Relaxed surfaces of NbInNi2 (Fm-3m)

Miller indices refer to the conventional cell with roughly a = 6.2 Å. A slab's termination, or an adsorbate's site, needn't be the most stable one. Unless it was free, the lattice is the bulk crystal's, which may come from another functional.

A (110) slab (4 In, 4 Nb and 8 Ni atoms), relaxed in r2SCAN:
16
Lattice="4.341 0 0 0 6.1391 0 0 0 21.2915" pbc="T T F"
In 0 3.07 7.122
Nb 0 0 7.397
Ni 2.17 1.405 7.607
Ni 2.17 4.734 7.607
Ni 0 1.523 9.31
Ni 0 4.616 9.31
Nb 2.17 3.07 9.46
In 2.17 0 9.791
In 0 3.07 11.501
Nb 0 0 11.832
Ni 2.17 1.547 11.981
Ni 2.17 4.592 11.981
Ni 0 1.665 13.684
Ni 0 4.474 13.684
Nb 2.17 3.07 13.895
In 2.17 0 14.17

A (110) slab with H added as an adsorbate (1 H, 8 In, 8 Nb and 16 Ni atoms), relaxed in r2SCAN with the first 16 atoms held:
33
Lattice="4.341 6.1391 0 -4.341 6.1391 0 0 0 21.2915" pbc="T T F"
In 0 3.07 5.872
In 0 9.209 5.872
Nb 0 0 6.147
Nb 0 6.139 6.147
Ni -2.17 4.734 6.357
Ni 2.17 4.734 6.357
Ni -2.17 7.544 6.357
Ni 2.17 7.544 6.357
Ni 0 1.523 8.06
Ni 0 4.616 8.06
Ni 0 7.662 8.06
Ni 0 10.755 8.06
Nb -2.17 3.07 8.21
Nb 2.17 3.07 8.21
In -2.17 6.139 8.541
In 2.17 6.139 8.541
In 0 9.209 10.242
In 0 3.07 10.255
Nb 0 6.151 10.575
Nb 0 12.266 10.576
Ni -2.166 4.574 10.735
Ni 2.166 4.574 10.735
Ni -2.175 7.705 10.735
Ni 2.175 7.705 10.735
Ni 0 1.617 12.447
Ni 0 4.523 12.446
Ni 0 7.839 12.443
Ni 0 10.578 12.444
Nb -2.165 9.208 12.654
Nb 2.165 9.208 12.654
In -2.169 6.139 12.897
In 2.169 6.139 12.897
H 0 3.071 13.435

A (110) slab with N added as an adsorbate (8 In, 1 N, 8 Nb and 16 Ni atoms), relaxed in r2SCAN with the first 16 atoms held:
33
Lattice="4.341 6.1391 0 -4.341 6.1391 0 0 0 21.2915" pbc="T T F"
In 0 3.07 5.872
In 0 9.209 5.872
Nb 0 0 6.147
Nb 0 6.139 6.147
Ni -2.17 4.734 6.357
Ni 2.17 4.734 6.357
Ni -2.17 7.544 6.357
Ni 2.17 7.544 6.357
Ni 0 1.523 8.06
Ni 0 4.616 8.06
Ni 0 7.662 8.06
Ni 0 10.755 8.06
Nb -2.17 3.07 8.21
Nb 2.17 3.07 8.21
In -2.17 6.139 8.541
In 2.17 6.139 8.541
In 0 3.07 10.247
In 0 9.209 10.306
Nb 0 6.216 10.519
Nb 0 12.201 10.519
Ni -2.135 4.522 10.708
Ni 2.135 4.522 10.708
Ni -2.206 7.756 10.708
Ni 2.206 7.756 10.708
Ni 0 1.328 12.437
Ni 0 4.811 12.437
Ni 0 7.787 12.478
Ni 0 10.63 12.478
Nb -1.964 3.07 12.717
Nb 1.964 3.07 12.717
In -2.17 6.139 12.868
In 2.17 6.139 12.868
N 0 3.07 13.298
